Crystal record: Rb2MgZnH6 (Fm-3m)

This crystal was built from RbMgH3 (Pm-3m; itself a randomly generated crystal) by replacing 50% of the Mg by Zn in an ordered pattern.

Method
PBEsol: plane-wave DFT (VASP), gave the structure
G0W0@PBE: many-body GW (VASP), at the PBEsol geometry
PET-MAD-S 1.6: machine-learned potential, relaxed for itself

Computing times, on virtual CPUs of a shared server
Method | k-points | One run
PBEsol (VASP) | 7×7×7 | not given
r2SCAN (Quantum ESPRESSO) | 7×7×7 | 5.1 min on 6 CPUs
HSEsol (VASP) | 4×4×4 | not given
G0W0@PBE (VASP) | 3×3×3 | not given
PET-MAD-S 1.6 | n/a | under 1 s on 1 CPU
One run is the wall time to compute the 10-atom cell from scratch, at fixed geometry with those k-points, plus any analysis of its bands, orbitals and charges, which differs between methods.

The G0W0@PBE k-mesh misses a band edge, which was reached by a step of 0.18 eV along the PBEsol bands.

Properties
Property | PBEsol | G0W0@PBE | PET-MAD-S 1.6
Band gap (eV) | 0.14 | 1.84 | n/a
Formation energy (eV/atom) | −0.160 | n/a | −0.187
Volume per atom (Å³) | 12.61 | n/a | 12.88
Bulk modulus (GPa) | 42 | n/a | n/a

Stability
At 0 K, PBEsol finds no imaginary vibration at the zone centre, though PET-MAD-S 1.6 finds it unstable against strain. Its PBEsol energy of mixing from RbMgH3 and RbZnH3 in the Pm-3m structure is +9 meV/atom.

Structure
The crystal is cubic (Fm-3m). Its primitive cell in JSON:
{"lattice_angstrom": [[3.9799, 0.0, 3.9799], [0.0, 3.9799, 3.9799], [-3.9799, 0.0, 3.9799]], "species": ["H", "H", "H", "H", "H", "H", "Zn", "Mg", "Rb", "Rb"], "fractional": [[0.0105, 0.5, 0.9895], [0.4895, 0.5, 0.5105], [0.0105, 0.5, 0.5105], [0.4895, 0.5, 0.9895], [0.4895, 0.021, 0.9895], [0.0105, 0.979, 0.5105], [0.25, 0.5, 0.75], [0.75, 0.5, 0.25], [0.0, 0.0, 0.0], [0.5, 0.0, 0.5]]}